Relaxed surfaces of Mg2Pd5Bi (Pbam)

Miller indices refer to the conventional cell with roughly a = 5.7 Å, b = 11.2 Å, c = 4.2 Å. A slab's termination, or an adsorbate's site, needn't be the most stable one. Unless it was free, the lattice is the bulk crystal's, which may come from another functional.

A (201) slab (8 Bi, 16 Mg and 40 Pd atoms), relaxed in RPBE:
64
Lattice="10.303 0 0 0 11.3804 0 0 0 22.2756" pbc="T T F"
Bi 8.664 5.727 7.181
Bi 3.512 11.344 7.181
Mg 0.612 1.691 7.312
Mg 5.764 3.999 7.312
Pd 3.221 2.806 7.358
Pd 8.372 2.885 7.358
Pd 5.994 1.272 7.45
Pd 0.843 4.418 7.45
Pd 8.601 0.06 7.758
Pd 3.449 5.631 7.758
Pd 6.231 7 7.91
Mg 1.152 7.289 7.865
Mg 6.303 9.782 7.865
Pd 1.079 10.07 7.91
Pd 8.811 8.48 7.952
Pd 3.66 8.591 7.952
Pd 2.38 1.21 9.621
Mg 7.393 1.708 9.648
Mg 2.241 3.982 9.648
Pd 7.531 4.48 9.621
Pd 4.82 2.825 9.677
Pd 9.971 2.865 9.677
Pd 10.152 5.724 9.843
Pd 5 11.347 9.843
Bi 10.217 0.015 10.027
Bi 5.066 5.675 10.027
Pd 2.599 7.078 10.172
Pd 7.751 9.993 10.172
Mg 7.867 7.258 10.272
Pd 0.086 8.531 10.257
Pd 5.238 8.54 10.257
Mg 2.716 9.813 10.272
Mg 3.756 1.568 12.004
Pd 1.234 2.84 12.019
Pd 6.386 2.85 12.019
Mg 8.907 4.123 12.004
Pd 9.024 1.388 12.103
Pd 3.873 4.302 12.103
Bi 1.406 5.705 12.249
Bi 6.557 11.365 12.249
Pd 1.472 0.034 12.432
Pd 6.623 5.657 12.432
Mg 4.231 7.399 12.628
Pd 6.803 8.515 12.598
Pd 1.652 8.555 12.598
Mg 9.382 9.672 12.628
Pd 9.243 6.901 12.655
Pd 4.092 10.17 12.655
Pd 2.812 2.79 14.324
Pd 7.964 2.901 14.324
Pd 5.392 1.31 14.366
Mg 0.168 1.599 14.41
Mg 5.32 4.092 14.41
Pd 0.241 4.38 14.366
Pd 3.022 5.75 14.517
Pd 8.174 11.321 14.517
Pd 5.629 6.962 14.825
Pd 0.478 10.108 14.825
Pd 8.402 8.496 14.917
Pd 3.251 8.575 14.917
Mg 0.708 7.382 14.963
Mg 5.859 9.689 14.963
Bi 2.96 0.037 15.095
Bi 8.111 5.653 15.095

A (201) slab with H added as an adsorbate (8 Bi, 1 H, 16 Mg and 40 Pd atoms), relaxed in RPBE with the first 32 atoms held:
65
Lattice="10.303 0 0 0 11.3804 0 0 0 22.2756" pbc="T T F"
Bi 8.664 5.727 5.931
Bi 3.512 11.344 5.931
Mg 0.612 1.691 6.062
Pd 3.221 2.806 6.108
Pd 8.372 2.885 6.108
Mg 5.764 3.999 6.062
Pd 5.994 1.272 6.2
Pd 0.843 4.418 6.2
Pd 8.601 0.06 6.508
Pd 3.449 5.631 6.508
Mg 1.152 7.289 6.615
Mg 6.303 9.782 6.615
Pd 6.231 7 6.66
Pd 8.811 8.48 6.702
Pd 3.66 8.591 6.702
Pd 1.079 10.07 6.66
Pd 2.38 1.21 8.371
Mg 7.393 1.708 8.398
Pd 4.82 2.825 8.427
Pd 9.971 2.865 8.427
Mg 2.241 3.982 8.398
Pd 7.531 4.48 8.371
Pd 10.152 5.724 8.593
Pd 5 11.347 8.593
Bi 10.217 0.015 8.777
Bi 5.066 5.675 8.777
Pd 2.599 7.078 8.922
Pd 7.751 9.993 8.922
Mg 7.867 7.258 9.022
Pd 0.086 8.531 9.007
Pd 5.238 8.54 9.007
Mg 2.716 9.813 9.022
Mg 3.756 1.567 10.747
Mg 8.906 4.12 10.749
Pd 1.231 2.837 10.765
Pd 6.382 2.849 10.766
Pd 9.018 1.383 10.853
Pd 3.863 4.313 10.856
Bi 1.407 5.707 10.994
Bi 6.553 11.361 10.996
Pd 1.471 0.029 11.182
Pd 6.621 5.656 11.186
Pd 6.796 8.51 11.348
Pd 1.647 8.559 11.342
Pd 9.239 6.897 11.409
Mg 4.229 7.391 11.382
Mg 9.375 9.668 11.373
Pd 4.085 10.165 11.416
Pd 5.38 1.298 13.109
Pd 2.806 2.767 13.06
Pd 7.961 2.897 13.07
Pd 0.227 4.379 13.1
Mg 0.167 1.591 13.16
Mg 5.32 4.076 13.151
Pd 3.02 5.721 13.313
Pd 8.172 11.313 13.267
Pd 5.615 6.939 13.612
Pd 0.472 10.093 13.573
Mg 0.694 7.369 13.705
Pd 8.393 8.488 13.665
Pd 3.24 8.55 13.702
Mg 5.854 9.682 13.71
Bi 2.951 0.016 13.87
Bi 8.108 5.647 13.863
H 3.901 6.975 14.388

A (041) slab (8 Bi, 16 Mg and 40 Pd atoms), relaxed in RPBE:
64
Lattice="5.774 0 0 0 20.5126 0 0 0 21.9113" pbc="T T F"
Bi 2.895 8.203 7.031
Bi 5.766 18.46 7.031
Mg 4.786 5.458 7.344
Mg 3.875 15.715 7.344
Pd 4.66 0.497 7.397
Pd 4.001 10.753 7.397
Pd 0.386 3.013 7.523
Pd 0.043 8.149 7.519
Pd 2.501 13.269 7.523
Pd 2.844 18.405 7.519
Mg 1.872 0.593 7.551
Pd 3.291 3.017 7.576
Pd 1.702 5.708 7.625
Mg 1.015 10.849 7.551
Pd 5.37 13.273 7.576
Pd 1.185 15.965 7.625
Mg 4.781 1.899 9.62
Pd 3.977 7.141 9.562
Pd 2.44 9.614 9.65
Mg 3.88 12.156 9.62
Pd 4.684 17.398 9.562
Pd 0.447 19.87 9.65
Bi 2.893 4.612 9.823
Pd 5.319 9.711 9.78
Bi 5.768 14.869 9.823
Pd 3.342 19.968 9.78
Pd 1.699 2.048 9.87
Pd 5.769 4.595 9.867
Pd 1.188 12.305 9.87
Pd 2.892 14.851 9.867
Mg 0.967 7.268 9.961
Mg 1.92 17.524 9.961
Pd 0.005 0.933 12.045
Pd 4.075 3.48 12.041
Mg 3.854 8.517 11.95
Pd 2.882 11.189 12.045
Pd 4.586 13.736 12.041
Mg 4.807 18.773 11.95
Bi 2.881 0.916 12.088
Pd 2.432 6.073 12.131
Bi 0.006 11.172 12.088
Pd 0.455 16.329 12.131
Mg 0.993 3.629 12.291
Pd 5.327 6.171 12.261
Pd 1.09 8.643 12.349
Mg 1.894 13.885 12.291
Pd 3.334 16.427 12.261
Pd 1.797 18.899 12.349
Pd 2.483 2.511 14.335
Pd 4.589 10.076 14.286
Pd 0.404 12.767 14.335
Pd 4.072 20.333 14.286
Pd 5.388 2.516 14.388
Mg 3.902 4.936 14.36
Pd 2.929 7.636 14.392
Pd 3.273 12.772 14.388
Mg 4.759 15.192 14.36
Pd 5.731 17.892 14.392
Pd 1.114 5.031 14.514
Pd 1.773 15.288 14.514
Mg 0.988 0.07 14.568
Mg 1.899 10.326 14.568
Bi 0.008 7.581 14.881
Bi 2.879 17.838 14.881

A (041) slab with H added as an adsorbate (8 Bi, 1 H, 16 Mg and 40 Pd atoms), relaxed in RPBE with the first 32 atoms held:
65
Lattice="5.774 0 0 0 20.5126 0 0 0 21.9113" pbc="T T F"
Bi 2.895 8.203 5.781
Bi 5.766 18.46 5.781
Pd 4.66 0.497 6.147
Mg 4.786 5.458 6.094
Pd 4.001 10.753 6.147
Mg 3.875 15.715 6.094
Mg 1.872 0.593 6.301
Pd 0.386 3.013 6.273
Pd 3.291 3.017 6.326
Pd 0.043 8.149 6.269
Mg 1.015 10.849 6.301
Pd 2.501 13.269 6.273
Pd 5.37 13.273 6.326
Pd 2.844 18.405 6.269
Pd 1.702 5.708 6.375
Pd 1.185 15.965 6.375
Pd 3.977 7.141 8.312
Pd 4.684 17.398 8.312
Mg 4.781 1.899 8.37
Pd 2.44 9.614 8.4
Mg 3.88 12.156 8.37
Pd 0.447 19.87 8.4
Pd 5.319 9.711 8.53
Pd 3.342 19.968 8.53
Pd 1.699 2.048 8.62
Bi 2.893 4.612 8.573
Pd 5.769 4.595 8.617
Pd 1.188 12.305 8.62
Pd 2.892 14.851 8.617
Bi 5.768 14.869 8.573
Mg 0.967 7.268 8.711
Mg 1.92 17.524 8.711
Mg 3.865 8.519 10.702
Mg 4.794 18.777 10.703
Pd 0.007 0.936 10.799
Bi 2.882 0.921 10.833
Pd 4.081 3.487 10.794
Bi 0.008 11.184 10.832
Pd 2.888 11.189 10.796
Pd 4.575 13.733 10.796
Pd 2.442 6.083 10.884
Pd 0.433 16.34 10.878
Mg 1 3.638 11.041
Pd 5.336 6.173 11.007
Pd 3.316 16.429 11.009
Pd 1.098 8.653 11.1
Mg 1.88 13.897 11.051
Pd 1.79 18.903 11.1
Pd 4.587 10.105 13.03
Pd 4.073 20.339 13.035
Pd 2.486 2.52 13.08
Pd 5.39 2.523 13.138
Mg 3.904 4.948 13.107
Pd 0.352 12.783 13.132
Mg 4.722 15.203 13.1
Pd 5.732 17.896 13.147
Pd 2.927 7.658 13.15
Pd 3.218 12.782 13.175
Mg 0.99 0.079 13.316
Pd 1.115 5.043 13.262
Mg 1.889 10.335 13.323
Pd 1.745 15.292 13.292
Bi 0.004 7.596 13.623
Bi 2.873 17.85 13.64
H 1.775 13.583 14.025

A (041) slab with H added as an adsorbate (8 Bi, 1 H, 16 Mg and 40 Pd atoms), relaxed in RPBE with the first 32 atoms held:
65
Lattice="5.774 0 0 0 20.5126 0 0 0 21.9113" pbc="T T F"
Bi 2.895 8.203 5.781
Bi 5.766 18.46 5.781
Pd 4.66 0.497 6.147
Mg 4.786 5.458 6.094
Pd 4.001 10.753 6.147
Mg 3.875 15.715 6.094
Mg 1.872 0.593 6.301
Pd 0.386 3.013 6.273
Pd 3.291 3.017 6.326
Pd 0.043 8.149 6.269
Mg 1.015 10.849 6.301
Pd 2.501 13.269 6.273
Pd 5.37 13.273 6.326
Pd 2.844 18.405 6.269
Pd 1.702 5.708 6.375
Pd 1.185 15.965 6.375
Pd 3.977 7.141 8.312
Pd 4.684 17.398 8.312
Mg 4.781 1.899 8.37
Pd 2.44 9.614 8.4
Mg 3.88 12.156 8.37
Pd 0.447 19.87 8.4
Pd 5.319 9.711 8.53
Pd 3.342 19.968 8.53
Pd 1.699 2.048 8.62
Bi 2.893 4.612 8.573
Pd 5.769 4.595 8.617
Pd 1.188 12.305 8.62
Pd 2.892 14.851 8.617
Bi 5.768 14.869 8.573
Mg 0.967 7.268 8.711
Mg 1.92 17.524 8.711
Mg 3.841 8.529 10.701
Mg 4.798 18.78 10.704
Pd 0.012 0.942 10.8
Bi 2.888 0.927 10.834
Pd 4.081 3.493 10.793
Pd 2.866 11.21 10.787
Bi 5.761 11.197 10.837
Pd 4.554 13.763 10.807
Pd 2.429 6.087 10.877
Pd 0.44 16.347 10.882
Mg 0.999 3.64 11.039
Pd 5.325 6.179 11.007
Mg 1.864 13.884 11.032
Pd 3.322 16.433 11.003
Pd 1.064 8.676 11.14
Pd 1.793 18.913 11.092
Pd 4.084 20.357 13.039
Pd 2.491 2.527 13.078
Pd 5.397 2.531 13.14
Mg 3.912 4.947 13.107
Pd 2.95 7.636 13.14
Pd 4.664 10.129 13.149
Pd 0.394 12.794 13.103
Mg 4.782 15.222 13.117
Pd 3.272 12.798 13.235
Pd 1.811 15.289 13.237
Pd 5.754 17.922 13.15
Mg 1.003 0.093 13.321
Pd 1.124 5.045 13.259
Mg 1.935 10.347 13.336
Bi 0.023 7.589 13.641
Bi 2.894 17.86 13.617
H 3.807 11.346 14.091

A (010) slab (4 Bi, 8 Mg and 20 Pd atoms), relaxed in RPBE:
32
Lattice="5.774 0 0 0 8.5331 0 0 0 25.8404" pbc="T T F"
Bi 5.699 6.4 7.173
Pd 2.745 6.4 7.552
Pd 4.607 0.011 8.667
Pd 4.607 4.255 8.667
Mg 1.763 0.082 8.851
Mg 1.763 4.185 8.851
Pd 0.276 2.133 10.019
Pd 3.209 2.133 10.037
Pd 0.399 6.4 9.989
Pd 3.254 6.4 10.204
Mg 4.743 4.287 11.292
Mg 4.743 8.512 11.292
Pd 1.658 4.272 11.591
Pd 1.658 8.528 11.591
Pd 0.013 2.133 12.924
Bi 2.911 2.133 12.873
Pd 5.761 6.4 12.916
Bi 2.863 6.4 12.968
Pd 4.116 0.005 14.249
Pd 4.116 4.261 14.249
Mg 1.031 0.021 14.548
Mg 1.031 4.246 14.548
Pd 2.52 2.133 15.637
Pd 2.565 6.4 15.803
Pd 5.498 6.4 15.822
Pd 5.375 2.133 15.852
Mg 4.011 4.349 16.989
Mg 4.011 8.451 16.989
Pd 1.167 4.278 17.173
Pd 1.167 8.522 17.173
Pd 3.029 2.133 18.288
Bi 0.075 2.133 18.668

A (010) slab with H added as an adsorbate (4 Bi, 1 H, 8 Mg and 20 Pd atoms), relaxed in RPBE with the first 22 atoms held:
33
Lattice="5.774 0 0 0 8.5331 0 0 0 25.8404" pbc="T T F"
Bi 5.699 6.4 5.923
Pd 2.745 6.4 6.302
Pd 4.607 0.011 7.417
Pd 4.607 4.255 7.417
Mg 1.763 0.082 7.601
Mg 1.763 4.185 7.601
Pd 0.399 6.4 8.739
Pd 0.276 2.133 8.769
Pd 3.209 2.133 8.787
Pd 3.254 6.4 8.954
Mg 4.743 4.287 10.042
Mg 4.743 8.512 10.042
Pd 1.658 4.272 10.341
Pd 1.658 8.528 10.341
Bi 2.911 2.133 11.623
Pd 0.013 2.133 11.674
Bi 2.863 6.4 11.718
Pd 5.761 6.4 11.666
Pd 4.116 0.005 12.999
Pd 4.116 4.261 12.999
Mg 1.031 0.021 13.298
Mg 1.031 4.246 13.298
Pd 2.535 2.135 14.4
Pd 5.407 2.136 14.598
Pd 2.618 6.406 14.589
Pd 5.506 6.407 14.577
Mg 4.037 4.303 15.729
Mg 4.037 8.506 15.732
H 1.205 6.337 15.761
Pd 1.178 4.315 15.946
Pd 1.176 8.503 15.943
Pd 3.036 2.139 17.058
Bi 0.115 2.14 17.432
